Relaxed surfaces of ZnTi6Ga (P-6m2)

Miller indices refer to the conventional cell with roughly a = 2.9 Å, c = 18.6 Å. A slab's termination, or an adsorbate's site, needn't be the most stable one. Unless it was free, the lattice is the bulk crystal's, which may come from another functional.

A (0001) slab (1 Ga, 6 Ti and 1 Zn atoms, net moment 2.4 μB), relaxed in r2SCAN with the first 4 atoms held:
8
Lattice="2.9057 0 0 -1.4529 2.5164 0 0 0 30.8098" pbc="T T F"
Ti 0 0 11.959
Ti 1.453 0.839 14.299
Ga 0 0 16.56
Ti 1.453 0.839 18.821
Zn 0 0 7.426
Ti 0 1.678 9.662
Ti 0 0 21.176
Ti 0 1.678 23.425

A (10-10) slab (5 Ga, 30 Ti and 5 Zn atoms, net moment 12.1 μB), relaxed in r2SCAN with the first 12 atoms held:
40
Lattice="2.9057 0 0 0 18.42 0 0 0 26.4433" pbc="T T F"
Ti 1.453 2.31 11.544
Ti 1.453 16.11 11.544
Ti 0 6.949 12.383
Ti 0 11.471 12.383
Zn 1.453 0 13.222
Ti 1.453 4.609 13.222
Ga 1.453 9.21 13.222
Ti 1.453 13.811 13.222
Ti 0 2.31 14.06
Ti 0 16.11 14.06
Ti 1.453 6.949 14.899
Ti 1.453 11.471 14.899
Ti 0 6.98 7.444
Ti 0 11.44 7.444
Ga 1.453 9.21 8.089
Ti 1.453 4.588 8.297
Ti 1.453 13.832 8.297
Zn 1.453 0 9.109
Ti 0 2.287 9.118
Ti 0 16.133 9.118
Ti 1.453 6.941 9.791
Ti 1.453 11.479 9.791
Ga 0 9.21 10.591
Ti 0 4.628 10.695
Ti 0 13.792 10.695
Zn 0 0 11.18
Ga 0 9.21 15.603
Zn 0 0 15.686
Ti 0 4.629 15.778
Ti 0 13.791 15.778
Ti 1.453 2.323 16.559
Ti 1.453 16.097 16.559
Ti 0 6.968 17.343
Ti 0 11.452 17.343
Ga 1.453 9.21 18.009
Zn 1.453 0 18.092
Ti 1.453 4.572 18.195
Ti 1.453 13.848 18.195
Ti 0 2.207 18.888
Ti 0 16.213 18.888

A (10-13) slab (5 Ga, 30 Ti and 5 Zn atoms, net moment 10.8 μB), relaxed in r2SCAN with the first 16 atoms held:
40
Lattice="2.9057 0 0 1.4529 19.907 0 0 0 25.9355" pbc="T T F"
Ti 2.906 12.779 10.935
Ga 1.453 7.568 11.519
Ti 2.906 9.978 11.6
Ti 2.906 19.818 12.007
Ti 2.906 2.356 12.103
Ti 1.453 4.839 12.214
Ti 1.453 14.588 12.583
Zn 2.906 17.044 12.683
Ti 1.453 11.825 13.264
Ga 2.906 6.613 13.847
Ti 1.453 9.024 13.929
Ti 1.453 18.864 14.335
Ti 1.453 1.402 14.431
Ti 2.906 3.885 14.542
Ti 2.906 13.634 14.912
Zn 1.453 16.09 15.012
Ti 1.453 1.631 7.531
Ti 2.906 4.103 7.534
Ti 1.453 6.704 7.662
Ti 1.453 16.443 8.049
Zn 2.906 18.801 8.537
Ti 1.453 13.735 8.712
Ga 2.906 8.538 9.158
Ti 1.453 10.913 9.318
Ti 2.906 0.925 9.697
Ti 1.453 3.355 9.796
Ti 2.906 5.807 9.821
Ti 2.906 15.547 10.212
Zn 1.453 17.913 10.58
Ti 2.906 10.854 15.615
Ga 1.453 5.719 16.043
Ti 2.906 8.056 16.317
Ti 2.906 17.932 16.57
Ti 2.906 0.509 16.671
Ti 1.453 2.974 16.817
Ti 1.453 12.73 17.175
Zn 2.906 15.171 17.159
Ti 1.453 9.885 17.817
Ga 2.906 4.848 18.234
Ti 1.453 7.163 18.524

A (10-11) slab (5 Ga, 30 Ti and 5 Zn atoms, net moment 8.6 μB), relaxed in r2SCAN with the first 16 atoms held:
40
Lattice="2.9057 0 0 1.4529 18.5911 0 0 0 26.5435" pbc="T T F"
Ti 2.906 15.507 10.986
Ti 2.906 3.886 11.091
Ti 1.453 10.798 11.189
Ti 1.453 1.494 11.611
Ga 2.906 8.444 11.714
Ti 2.906 13.002 12.337
Zn 2.906 17.569 12.96
Ti 2.906 5.977 13.07
Ti 1.453 15.167 13.479
Ti 1.453 3.545 13.584
Ti 2.906 10.457 13.682
Ti 2.906 1.154 14.104
Ga 1.453 8.103 14.207
Ti 1.453 12.662 14.83
Zn 1.453 17.229 15.454
Ti 1.453 5.636 15.563
Ti 2.906 13.604 7.539
Ti 2.906 6.711 8.209
Ti 1.453 15.801 8.546
Ti 1.453 4.193 8.709
Ti 2.906 11.138 8.789
Zn 2.906 18.097 8.862
Ti 2.906 1.793 9.194
Ga 1.453 8.82 9.207
Ti 1.453 13.317 9.875
Ti 1.453 6.324 10.521
Zn 1.453 17.849 10.924
Ti 2.906 14.805 15.997
Ti 2.906 3.215 16.12
Ti 1.453 10.082 16.236
Ti 1.453 0.82 16.597
Ga 2.906 7.773 16.56
Ti 2.906 12.268 17.223
Zn 2.906 16.876 17.838
Ti 2.906 5.324 18.007
Ti 1.453 14.52 18.303
Ti 1.453 2.845 18.515
Ti 2.906 9.835 18.609
Ti 2.906 0.397 18.885
Ga 1.453 7.518 18.892
